Relaxed structures from a DFT study of O on C's site at the 90° Shockley partial in C (Fd-3m)

They can include metastable forms and reference structures, such as a clean host or a free molecule. Learned potentials proposed many of the starting structures, and made any amorphous part.

The defect in the dipole's cell (C575O, charge -2), relaxed in r2SCAN:
576
Lattice="12.3639 -12.4029 0.0097 13.8274 12.4029 -0.0127 0 0 10.0687" pbc="T T T"
C 12.927 -10.568 0.018
C 14.337 -10.036 0.018
C 9.913 -8.526 0.016
C 14.278 -8.491 0.013
C 11.362 -7.993 0.014
C 15.701 -7.957 0.008
C 6.918 -6.473 0.012
C 11.34 -6.441 0.011
C 15.689 -6.431 0.006
C 8.392 -5.933 0.005
C 12.798 -5.924 0.01
C 12.818 -4.379 0.009
C 17.147 -4.401 0.004
C 5.402 -3.853 0.003
C 14.283 -3.87 0.007
C 18.592 -3.908 0.013
C 9.895 -3.845 0.006
C 18.637 -2.377 0.024
C 9.958 -2.289 0.009
C 14.352 -2.328 0.008
C 2.363 -1.816 0.015
C 11.475 -1.79 0.008
C 15.819 -1.827 0.004
C 15.941 -0.276 0.012
C 2.199 -0.247 0.033
C 11.625 -0.244 0.018
C 0.713 0.264 0.017
C 4.981 0.318 0.046
C 13.108 0.26 0.007
C 13.25 1.806 0.007
C 22.379 1.757 0.017
C 4.834 1.895 0.006
C 8.996 1.931 0.016
C 19.25 2.212 0.045
C 14.74 2.312 0.004
C 23.817 2.328 0.015
C 10.429 2.378 0.005
C 19.262 3.795 0.015
C 10.485 3.904 0.001
C 14.814 3.857 0.004
C 20.755 4.339 0.006
C 11.932 4.396 0
C 16.301 4.36 0.004
C 11.955 5.928 -0.002
C 16.318 5.917 0.002
C 9.078 6.449 -0.002
C 13.401 6.44 -0.002
C 17.79 6.435 0.002
C 9.073 7.964 0.005
C 13.384 7.982 -0.005
C 17.769 8.003 -0.003
C 14.823 8.504 -0.003
C 14.759 10.052 -0.003
C 11.86 10.543 -0.011
C 20.074 -1.91 0.099
C 8.773 0.448 0.174
C 20.375 -0.42 0.421
C 7.272 0.459 0.842
C 6.945 1.947 1.137
C 7.661 -3.818 1.234
C 7.673 -2.235 1.204
C 9.261 -1.741 1.25
C 21.957 -0.449 1.154
C 18.063 -0.316 1.244
C 8.325 2.478 1.246
C 5.482 4.463 1.228
C 12.596 10.032 1.249
C 10.762 -10.588 1.274
C 12.181 -10.051 1.277
C 12.11 -8.505 1.272
C 16.426 -8.466 1.26
C 9.148 -8.03 1.272
C 13.545 -7.98 1.271
C 9.129 -6.454 1.267
C 13.525 -6.438 1.268
C 17.842 -6.434 1.251
C 6.178 -5.946 1.27
C 10.602 -5.927 1.269
C 14.97 -5.922 1.265
C 19.285 -5.949 1.258
C 6.169 -4.353 1.26
C 10.617 -4.367 1.268
C 14.991 -4.388 1.265
C 19.291 -4.449 1.266
C 20.724 -3.961 1.297
C 12.1 -3.86 1.269
C 16.442 -3.888 1.262
C 20.723 -2.468 1.323
C 16.5 -2.353 1.262
C 3.132 -2.323 1.274
C 12.167 -2.314 1.271
C 17.949 -1.873 1.266
C 22.131 -1.941 1.263
C 4.591 -1.763 1.283
C 13.655 -1.807 1.267
C 13.777 -0.26 1.271
C 4.438 -0.199 1.343
C 9.513 -0.19 1.312
C 15.254 0.24 1.261
C 24.762 0.243 1.255
C 2.895 0.293 1.305
C 10.969 0.282 1.285
C 19.893 1.691 1.341
C 11.099 1.832 1.268
C 15.433 1.785 1.264
C 2.715 1.856 1.269
C 21.543 2.211 1.274
C 12.562 2.33 1.266
C 16.966 2.278 1.263
C 4.102 2.406 1.259
C 17.026 3.833 1.265
C 21.496 3.81 1.264
C 12.635 3.872 1.261
C 8.346 3.964 1.253
C 18.527 4.331 1.273
C 9.784 4.429 1.256
C 14.101 4.379 1.261
C 9.799 5.941 1.257
C 14.125 5.924 1.258
C 18.532 5.916 1.264
C 11.238 6.442 1.256
C 15.587 6.439 1.259
C 11.226 7.967 1.253
C 15.567 7.992 1.257
C 12.652 8.492 1.253
C 17.022 8.524 1.257
C 14.008 10.566 1.254
C 13.866 12.138 1.258
C 19.524 0.155 1.468
C 7.369 -0.158 2.316
C 22.546 0.188 2.446
C 6.205 2.473 2.434
C 12.932 -10.568 2.534
C 14.34 -10.034 2.536
C 9.91 -8.531 2.529
C 14.279 -8.492 2.529
C 11.362 -7.996 2.529
C 15.701 -7.965 2.524
C 6.918 -6.471 2.528
C 11.339 -6.443 2.527
C 15.687 -6.439 2.522
C 8.391 -5.929 2.522
C 12.798 -5.925 2.527
C 17.123 -5.934 2.515
C 12.818 -4.38 2.526
C 17.137 -4.424 2.519
C 8.394 -4.343 2.512
C 18.576 -3.958 2.519
C 14.283 -3.872 2.524
C 5.433 -3.823 2.523
C 9.889 -3.838 2.527
C 18.592 -2.473 2.526
C 22.837 -2.414 2.519
C 9.941 -2.279 2.532
C 14.349 -2.33 2.523
C 5.391 -2.222 2.515
C 2.356 -1.818 2.529
C 11.466 -1.787 2.534
C 15.813 -1.833 2.519
C 7.019 -1.7 2.451
C 15.93 -0.283 2.514
C 24.068 -0.292 2.493
C 2.195 -0.246 2.54
C 17.392 0.185 2.488
C 0.722 0.264 2.525
C 13.103 0.261 2.538
C 17.648 1.736 2.543
C 13.249 1.807 2.527
C 22.354 1.754 2.503
C 4.809 1.944 2.526
C 8.964 1.88 2.515
C 14.74 2.313 2.523
C 23.807 2.318 2.514
C 10.413 2.355 2.523
C 10.476 3.892 2.517
C 14.815 3.859 2.521
C 6.202 3.969 2.47
C 20.756 4.34 2.526
C 11.929 4.389 2.518
C 16.302 4.363 2.521
C 7.632 4.457 2.504
C 11.953 5.923 2.515
C 16.32 5.923 2.519
C 7.639 5.957 2.512
C 9.084 6.437 2.52
C 13.4 6.438 2.516
C 17.796 6.444 2.52
C 9.082 7.94 2.527
C 13.384 7.979 2.513
C 17.779 8.022 2.515
C 10.507 8.464 2.517
C 14.822 8.502 2.514
C 14.758 10.049 2.512
C 11.862 10.544 2.506
C 19.979 -1.948 2.614
C 11.613 -0.242 2.551
C 8.82 0.318 2.553
C 19.25 2.229 2.583
C 19.261 3.807 2.551
C 5.03 0.446 2.698
C 19.653 -0.462 2.897
C 6.52 0.455 3.376
C 18.136 -0.447 3.622
C 21.977 -0.322 3.714
C 6.849 1.935 3.67
C 5.484 4.458 3.75
C 10.75 -10.591 3.787
C 12.176 -10.054 3.791
C 12.107 -8.507 3.789
C 16.424 -8.462 3.788
C 9.159 -8.015 3.788
C 13.544 -7.982 3.788
C 9.135 -6.448 3.783
C 13.524 -6.441 3.786
C 17.844 -6.435 3.771
C 6.178 -5.947 3.787
C 10.604 -5.925 3.785
C 14.968 -5.926 3.783
C 19.285 -5.947 3.78
C 6.169 -4.356 3.78
C 10.619 -4.367 3.784
C 14.988 -4.395 3.782
C 19.293 -4.446 3.784
C 20.731 -3.965 3.794
C 12.103 -3.861 3.785
C 16.435 -3.901 3.778
C 7.656 -3.819 3.77
C 20.724 -2.464 3.811
C 16.487 -2.376 3.778
C 3.122 -2.332 3.781
C 12.172 -2.315 3.787
C 7.665 -2.232 3.752
C 17.923 -1.93 3.761
C 22.103 -1.9 3.76
C 4.559 -1.764 3.779
C 13.661 -1.807 3.784
C 9.222 -1.742 3.81
C 13.794 -0.261 3.788
C 4.289 -0.192 3.842
C 15.28 0.241 3.778
C 24.755 0.244 3.76
C 2.845 0.286 3.809
C 10.917 0.289 3.821
C 20.131 1.715 3.839
C 11.088 1.833 3.788
C 15.435 1.787 3.783
C 2.711 1.86 3.788
C 12.559 2.328 3.783
C 16.956 2.283 3.782
C 21.59 2.284 3.789
C 4.101 2.421 3.787
C 8.29 2.396 3.757
C 17.023 3.837 3.783
C 21.525 3.84 3.781
C 8.329 3.926 3.764
C 12.633 3.872 3.779
C 18.523 4.34 3.793
C 9.776 4.407 3.773
C 14.101 4.378 3.779
C 9.796 5.924 3.774
C 14.125 5.923 3.776
C 18.53 5.92 3.782
C 11.238 6.432 3.773
C 15.585 6.437 3.776
C 11.229 7.956 3.77
C 15.565 7.99 3.773
C 12.654 8.489 3.77
C 17.017 8.52 3.773
C 12.6 10.033 3.766
C 14.012 10.566 3.77
C 13.871 12.138 3.766
C 9.366 -0.194 3.859
C 20.519 0.165 3.91
C 6.428 -0.177 4.831
C 9.91 -8.528 5.049
C 14.278 -8.491 5.048
C 11.362 -7.995 5.048
C 15.701 -7.958 5.043
C 6.918 -6.472 5.047
C 11.339 -6.442 5.045
C 15.689 -6.432 5.041
C 8.392 -5.933 5.039
C 12.798 -5.924 5.045
C 17.129 -5.925 5.033
C 8.399 -4.353 5.029
C 12.818 -4.379 5.044
C 17.147 -4.406 5.037
C 5.401 -3.852 5.038
C 14.285 -3.87 5.042
C 18.593 -3.923 5.042
C 9.895 -3.845 5.041
C 18.631 -2.4 5.043
C 22.833 -2.421 5.02
C 5.343 -2.294 5.029
C 9.957 -2.29 5.044
C 14.354 -2.327 5.041
C 11.475 -1.79 5.043
C 15.826 -1.831 5.034
C 6.796 -1.726 4.963
C 15.987 -0.289 5.011
C 24.095 -0.288 5.013
C 17.531 0.189 4.98
C 22.648 0.186 4.97
C 13.11 0.259 5.042
C 17.686 1.731 5.015
C 13.249 1.806 5.041
C 22.371 1.754 5.04
C 4.834 1.894 5.041
C 14.739 2.311 5.039
C 23.809 2.325 5.041
C 10.428 2.378 5.041
C 6.207 2.453 4.967
C 19.266 3.8 5.049
C 10.485 3.903 5.037
C 14.814 3.857 5.038
C 6.198 3.959 4.999
C 20.755 4.339 5.04
C 7.63 4.448 5.02
C 11.932 4.396 5.037
C 16.301 4.36 5.04
C 11.955 5.927 5.034
C 16.318 5.918 5.037
C 7.638 5.951 5.026
C 9.083 6.432 5.032
C 13.401 6.44 5.034
C 17.789 6.439 5.038
C 9.082 7.934 5.035
C 13.385 7.982 5.031
C 17.768 8.005 5.032
C 10.506 8.461 5.021
C 14.823 8.504 5.033
C 14.76 10.052 5.033
C 11.862 10.542 5.018
C 12.926 -10.569 5.053
C 14.337 -10.036 5.053
C 20.082 -1.956 5.085
C 2.363 -1.815 5.051
C 2.199 -0.247 5.07
C 11.625 -0.244 5.054
C 0.712 0.264 5.055
C 4.982 0.317 5.081
C 8.996 1.931 5.052
C 19.26 2.206 5.061
C 8.773 0.448 5.209
C 20.393 -0.471 5.277
C 7.272 0.459 5.877
C 21.907 -0.444 6.103
C 7.673 -2.235 6.239
C 6.945 1.947 6.173
C 10.748 -10.589 6.309
C 12.175 -10.053 6.31
C 12.107 -8.506 6.307
C 16.426 -8.466 6.296
C 9.145 -8.035 6.307
C 13.544 -7.98 6.305
C 9.127 -6.457 6.301
C 13.525 -6.438 6.303
C 17.842 -6.433 6.287
C 6.178 -5.947 6.304
C 10.601 -5.929 6.304
C 14.971 -5.92 6.3
C 19.283 -5.948 6.295
C 6.169 -4.353 6.294
C 10.617 -4.368 6.303
C 14.994 -4.386 6.3
C 19.291 -4.447 6.302
C 20.732 -3.985 6.311
C 12.102 -3.86 6.303
C 16.446 -3.885 6.297
C 7.66 -3.818 6.269
C 20.736 -2.511 6.318
C 3.131 -2.323 6.31
C 12.17 -2.313 6.304
C 16.507 -2.349 6.295
C 17.957 -1.87 6.294
C 22.121 -1.94 6.272
C 4.591 -1.763 6.318
C 13.662 -1.807 6.301
C 9.261 -1.741 6.285
C 13.795 -0.262 6.294
C 18.109 -0.329 6.276
C 9.514 -0.19 6.347
C 19.571 0.084 6.322
C 15.293 0.24 6.284
C 24.737 0.244 6.288
C 2.895 0.293 6.34
C 10.97 0.282 6.319
C 11.099 1.832 6.304
C 15.443 1.781 6.291
C 2.715 1.856 6.304
C 21.534 2.204 6.307
C 12.563 2.329 6.301
C 16.97 2.267 6.296
C 4.101 2.406 6.294
C 8.325 2.478 6.282
C 17.028 3.827 6.295
C 21.489 3.804 6.297
C 12.635 3.872 6.296
C 8.346 3.964 6.29
C 18.528 4.327 6.307
C 9.784 4.428 6.294
C 14.102 4.378 6.296
C 5.481 4.464 6.264
C 9.8 5.939 6.295
C 14.125 5.924 6.293
C 18.532 5.916 6.296
C 11.237 6.443 6.292
C 15.587 6.438 6.294
C 11.225 7.97 6.29
C 15.567 7.992 6.292
C 12.65 8.494 6.289
C 17.022 8.524 6.293
C 12.591 10.035 6.285
C 14.003 10.567 6.289
C 13.854 12.138 6.293
C 4.438 -0.199 6.379
C 19.9 1.656 6.359
O 20.054 -0.569 7.444
C 7.37 -0.158 7.351
C 8.394 -4.345 7.546
C 5.391 -2.223 7.55
C 20.014 -1.951 7.541
C 7.019 -1.7 7.486
C 15.959 -0.278 7.542
C 24.03 -0.29 7.528
C 22.477 0.202 7.5
C 22.332 1.756 7.546
C 6.205 2.474 7.469
C 6.202 3.971 7.505
C 7.631 4.461 7.54
C 7.638 5.963 7.549
C 13.382 7.981 7.548
C 17.779 8.02 7.549
C 14.82 8.503 7.549
C 14.754 10.05 7.547
C 11.848 10.551 7.54
C 12.927 -10.568 7.568
C 14.338 -10.033 7.569
C 9.905 -8.533 7.564
C 14.278 -8.491 7.564
C 11.359 -7.997 7.564
C 15.702 -7.963 7.559
C 6.915 -6.477 7.561
C 11.338 -6.444 7.562
C 15.689 -6.435 7.557
C 8.389 -5.932 7.556
C 12.798 -5.925 7.561
C 17.127 -5.925 7.55
C 12.82 -4.379 7.56
C 17.142 -4.408 7.556
C 14.286 -3.869 7.559
C 18.581 -3.925 7.558
C 5.433 -3.824 7.558
C 9.889 -3.839 7.561
C 18.607 -2.415 7.56
C 22.821 -2.392 7.555
C 9.942 -2.279 7.566
C 14.358 -2.327 7.557
C 2.353 -1.818 7.563
C 11.469 -1.786 7.567
C 15.828 -1.826 7.557
C 2.191 -0.246 7.573
C 11.619 -0.243 7.581
C 17.458 0.187 7.577
C 0.713 0.264 7.558
C 8.82 0.318 7.588
C 13.115 0.261 7.567
C 17.666 1.73 7.571
C 13.254 1.806 7.558
C 4.809 1.944 7.56
C 8.965 1.881 7.55
C 19.213 2.191 7.593
C 14.746 2.31 7.555
C 23.796 2.315 7.55
C 10.414 2.355 7.558
C 19.256 3.782 7.575
C 10.477 3.893 7.553
C 14.817 3.856 7.553
C 20.75 4.329 7.559
C 11.929 4.39 7.553
C 16.304 4.359 7.554
C 11.952 5.925 7.551
C 16.322 5.92 7.551
C 9.081 6.444 7.557
C 13.399 6.438 7.551
C 17.797 6.441 7.553
C 9.078 7.951 7.563
C 10.498 8.477 7.551
C 5.031 0.447 7.732
C 6.521 0.455 8.41
C 6.849 1.936 8.704
C 10.742 -10.591 8.824
C 12.172 -10.055 8.825
C 12.105 -8.507 8.823
C 16.424 -8.459 8.822
C 9.156 -8.014 8.824
C 13.542 -7.982 8.822
C 9.136 -6.449 8.817
C 13.524 -6.441 8.82
C 17.845 -6.428 8.805
C 6.177 -5.951 8.82
C 10.604 -5.924 8.819
C 14.967 -5.924 8.817
C 19.285 -5.933 8.814
C 6.169 -4.358 8.813
C 10.62 -4.367 8.818
C 14.989 -4.394 8.817
C 19.29 -4.423 8.821
C 12.104 -3.86 8.818
C 16.435 -3.891 8.816
C 20.719 -3.925 8.827
C 7.656 -3.82 8.804
C 16.499 -2.372 8.819
C 20.711 -2.395 8.845
C 3.122 -2.332 8.815
C 12.175 -2.314 8.82
C 7.665 -2.233 8.786
C 17.949 -1.853 8.825
C 22.089 -1.87 8.813
C 4.559 -1.764 8.813
C 13.665 -1.806 8.817
C 9.223 -1.742 8.844
C 18.022 -0.392 8.817
C 13.798 -0.26 8.818
C 21.916 -0.292 8.825
C 15.282 0.244 8.813
C 24.737 0.245 8.796
C 2.844 0.287 8.841
C 11.09 1.833 8.822
C 15.438 1.786 8.816
C 2.71 1.861 8.821
C 12.562 2.327 8.816
C 16.96 2.279 8.818
C 21.587 2.285 8.836
C 4.101 2.422 8.82
C 8.29 2.398 8.791
C 17.024 3.832 8.816
C 21.524 3.838 8.815
C 8.328 3.928 8.798
C 12.634 3.871 8.812
C 18.523 4.328 8.823
C 9.775 4.412 8.809
C 14.102 4.377 8.812
C 5.485 4.463 8.784
C 9.793 5.933 8.811
C 14.125 5.922 8.809
C 18.531 5.913 8.813
C 11.235 6.438 8.807
C 15.586 6.436 8.81
C 11.223 7.965 8.805
C 15.565 7.989 8.807
C 12.649 8.493 8.804
C 17.017 8.519 8.806
C 12.592 10.036 8.801
C 14.007 10.567 8.803
C 13.862 12.138 8.797
C 4.289 -0.192 8.875
C 9.367 -0.194 8.892
C 10.921 0.289 8.853
C 20.164 1.644 8.978
C 20.586 0.309 9.307
C 6.428 -0.177 9.864
C 6.796 -1.726 9.997
C 17.451 0.187 10.034
C 22.662 0.186 10.049
C 6.207 2.454 10
C 6.198 3.961 10.032
C 17.129 -5.921 10.068
C 8.399 -4.354 10.063
C 22.827 -2.414 10.063
C 5.343 -2.295 10.062
C 24.103 -0.291 10.062
C 17.67 1.733 10.063
C 7.631 4.451 10.053
C 7.637 5.957 10.058
C 10.502 8.47 10.058
